Relaxed structures from a DFT study of these cases:
- an inhibitor layer of butanoic acid (bound by nPrCOOH + OH* → C4H7O2* + H2O) on amorphous HfO2 with 6.7 OH per nm²
- a full inhibitor layer of butanoic acid (bound by nPrCOOH + OH* → C4H7O2* + H2O) on amorphous HfO2 with 6.7 OH per nm²

They can include metastable forms and reference structures, such as a clean host or a free molecule. Learned potentials proposed many of the starting structures, and made any amorphous part.

A slab (H14Hf28O63), relaxed in r2SCAN+rVV10 with the first 49 atoms held:
105
Lattice="11.0452 0 0 -0.3012 10.8186 0 0 0 32.5" pbc="T T F"
H 3.936 6.808 6
O 4.147 7.473 6.655
H 0.503 1.544 7.021
H 2.618 3.776 7.005
O 1.034 0.885 7.479
O 1.971 3.436 7.627
H 6.892 8.544 7.691
O 1.544 9.102 7.869
O 9.528 8.735 8.066
Hf 3.057 7.979 8.209
H 4.377 10.627 8.22
O 2.018 6.307 8.3
O 4.565 9.685 8.312
O 6.901 8.257 8.61
Hf -0.088 9.996 8.559
O 10.165 4.413 8.75
Hf 2.333 1.742 8.914
O 4.261 1.958 8.916
Hf 1.026 4.792 8.981
H 6.879 6.044 8.958
O 9.872 0.572 9.287
O 6.962 5.309 9.578
O 7.571 2.533 9.751
Hf 8.725 8.243 9.782
O 1.72 0.124 9.932
Hf 5.617 9.168 10.042
O 1.548 3.061 10.13
Hf 8.717 4.309 10.109
O 3.958 7.954 10.117
Hf 5.618 2.347 10.356
O 9.403 6.454 10.389
O 10.53 9.066 10.431
O 5.564 0.263 10.567
Hf 8.797 1.012 10.78
O 7.66 9.826 10.836
O 0.983 5.385 10.872
O 5.046 4.194 10.951
O 6.887 7.56 10.973
O 9.74 2.813 11.216
Hf 6.206 5.764 11.69
O 1.466 8.172 11.661
Hf 0.733 10.249 11.7
Hf -0.152 6.857 11.828
Hf 0.517 3.438 11.92
O 7.726 4.499 11.956
O 4.279 2.079 12.061
O 6.846 1.814 12.203
Hf 3.387 7.977 12.179
O 5.192 9.052 12.168
O 9.959 0.164 12.262
O 0.981 1.478 12.338
O 4.172 6.112 12.325
O 2.796 10.177 12.55
Hf 5.155 0.301 12.634
O 10.297 5.037 12.594
Hf 7.383 8.695 12.745
Hf 4.027 4.005 12.767
O 9.406 8.091 12.791
O 2.089 3.874 13.16
O 6.734 6.884 13.467
O 6.69 10.459 13.488
Hf 7.481 3.124 13.61
O 5.774 4.243 13.607
O 0.45 9.904 13.729
O 0.39 6.87 13.918
Hf 10.79 1.062 13.989
O -0.071 3.154 14.227
O 3.017 8.109 14.242
O 8.861 1.725 14.26
O 4.434 0.146 14.533
Hf 10.225 5.151 14.58
O 8.282 4.697 14.805
Hf 10.156 8.594 14.752
O 7.941 8.762 14.834
Hf 2.248 10.082 14.76
H 5.798 4.865 14.922
O 3.202 5.203 15.015
Hf 7.912 0.129 15.14
O 1.572 1.226 15.073
O 6.562 1.864 15.088
Hf 1.863 3.325 15.16
O 3.905 2.86 15.294
Hf 7.42 6.693 15.377
Hf 1.928 6.8 15.374
O 9.628 10.519 15.393
O 9.46 6.838 15.619
O 0.747 5.047 15.818
O 5.881 5.308 15.841
O 0.994 8.621 15.859
Hf 4.927 1.327 16.083
O 3.112 10.684 16.71
O 6.247 10.705 16.71
Hf 4.187 4.677 16.8
O 6.642 7.641 16.957
H 6.151 9.778 17.001
O 2.351 3.585 17.242
O 2.954 6.453 17.171
H 6.05 7.142 17.54
H 2.503 10.756 17.45
O 5.044 2.808 17.61
H 1.678 4.158 17.627
H 3.157 6.918 17.987
H 5.383 2.8 18.506
O 4.915 5.536 18.486
H 5.679 5.208 18.963

A slab (C20H44Hf28O68), relaxed in r2SCAN+rVV10 with the first 49 atoms held:
160
Lattice="11.0452 0 0 -0.3012 10.8186 0 0 0 32.5" pbc="T T F"
H 3.936 6.808 6
O 4.147 7.473 6.655
H 0.503 1.544 7.021
H 2.618 3.776 7.005
O 1.034 0.885 7.479
O 1.971 3.436 7.627
H 6.892 8.544 7.691
O 1.544 9.102 7.869
O 9.528 8.735 8.066
Hf 3.057 7.979 8.209
H 4.377 10.627 8.22
O 2.018 6.307 8.3
O 4.565 9.685 8.312
O 6.901 8.257 8.61
Hf -0.088 9.996 8.559
O 10.165 4.413 8.75
Hf 2.333 1.742 8.914
O 4.261 1.958 8.916
Hf 1.026 4.792 8.981
H 6.879 6.044 8.958
O 9.872 0.572 9.287
O 6.962 5.309 9.578
O 7.571 2.533 9.751
Hf 8.725 8.243 9.782
O 1.72 0.124 9.932
Hf 5.617 9.168 10.042
O 1.548 3.061 10.13
Hf 8.717 4.309 10.109
O 3.958 7.954 10.117
Hf 5.618 2.347 10.356
O 9.403 6.454 10.389
O 10.53 9.066 10.431
O 5.564 0.263 10.567
Hf 8.797 1.012 10.78
O 7.66 9.826 10.836
O 0.983 5.385 10.872
O 5.046 4.194 10.951
O 6.887 7.56 10.973
O 9.74 2.813 11.216
Hf 6.206 5.764 11.69
O 1.466 8.172 11.661
Hf 0.733 10.249 11.7
Hf -0.152 6.857 11.828
Hf 0.517 3.438 11.92
O 7.726 4.499 11.956
O 4.279 2.079 12.061
O 6.846 1.814 12.203
Hf 3.387 7.977 12.179
O 5.192 9.052 12.168
O 10.008 0.198 12.227
O 1.031 1.513 12.374
O 4.177 6.128 12.37
O 10.275 5.022 12.576
O 2.795 10.179 12.578
Hf 5.217 0.318 12.687
Hf 4.034 3.949 12.798
O 9.375 8.124 12.753
Hf 7.355 8.698 12.782
O 2.068 4.087 13.22
O 6.793 6.843 13.456
Hf 7.504 3.146 13.561
O 5.791 4.293 13.602
O 6.673 10.443 13.61
O 0.419 9.914 13.701
O 0.362 6.866 13.867
Hf 10.779 1.07 13.987
O 8.855 1.722 14.225
O -0.044 3.149 14.235
O 2.941 8.12 14.248
O 4.343 0.194 14.609
Hf 10.226 5.137 14.556
Hf 10.072 8.601 14.708
Hf 2.197 10.076 14.686
O 8.295 4.685 14.794
O 6.472 1.887 14.875
O 3.826 2.935 14.878
O 7.909 8.714 14.892
O 1.588 1.219 15.133
H 5.817 4.692 15.072
Hf 1.855 3.355 15.167
Hf 7.943 0.201 15.314
O 9.627 10.529 15.343
O 3.259 5.423 15.432
Hf 7.428 6.631 15.388
Hf 1.777 6.873 15.386
O 9.469 6.813 15.53
H 5.233 8.431 15.746
O 0.755 5.071 15.816
O 0.803 8.607 15.82
Hf 4.869 1.623 15.909
O 6.02 5.097 15.982
O 5.552 7.585 16.078
O 5.791 10.579 16.559
O 2.785 10.002 16.832
Hf 4.449 5.983 16.878
O 8.147 1.682 16.959
O 2.858 7.31 17.214
O 2.037 3.233 17.305
H 2.795 8.275 17.337
O 7.651 9.877 17.45
O 6.104 2.431 17.494
C 7.373 2.444 17.592
O 7.703 6.666 17.556
H 0.199 10.038 17.638
C 6.431 10.054 17.566
O 3.699 1.118 17.715
C 3.038 0.047 17.763
H 8.377 4.252 17.94
H 0.513 0.914 18.073
O 3.655 4.502 18.161
C 2.66 3.724 18.278
C 0.369 10.724 18.469
C 7.99 3.426 18.55
O 5.77 6.282 18.612
C 6.997 6.599 18.594
H 4.625 9.64 18.612
H 9.888 2.438 18.709
C 5.687 9.745 18.827
C 1.833 10.585 18.924
H 7.197 3.836 19.181
H 6.04 8.791 19.214
H 9.415 10.499 19.234
H 2.001 9.556 19.26
C 9.118 2.823 19.383
H 5.901 0.98 19.484
H 1.49 2.573 19.618
C 10.441 10.433 19.6
H 2.361 0.447 19.746
C 2.222 3.381 19.671
H 10.181 4.659 19.821
H 7.997 7.986 19.805
C 6.224 0.015 19.882
H 8.734 1.96 19.935
H 8.623 6.374 19.911
C 7.685 6.936 19.892
H 10.593 9.424 19.994
H 7.3 0.087 20.069
H 3.956 2.211 20.15
H 1.7 4.264 20.061
H 10.861 0.32 20.429
C 9.717 3.826 20.356
C 3.388 3.033 20.595
H 4.067 3.887 20.644
H 10.483 3.364 20.982
H 8.951 4.238 21.02
H 4.105 10.475 21.008
H 5.91 7.217 21.066
H 6.628 5.637 21.231
C 6.871 6.702 21.152
C 5.184 10.529 21.177
H 5.502 9.574 21.6
H 5.665 0.486 21.924
H 2.235 1.785 21.949
C 2.901 2.651 21.986
H 7.834 8.239 22.338
H 2.346 3.472 22.448
C 7.615 7.17 22.395
H 8.569 6.647 22.503
H 3.734 2.399 22.643
H 7.033 6.995 23.301
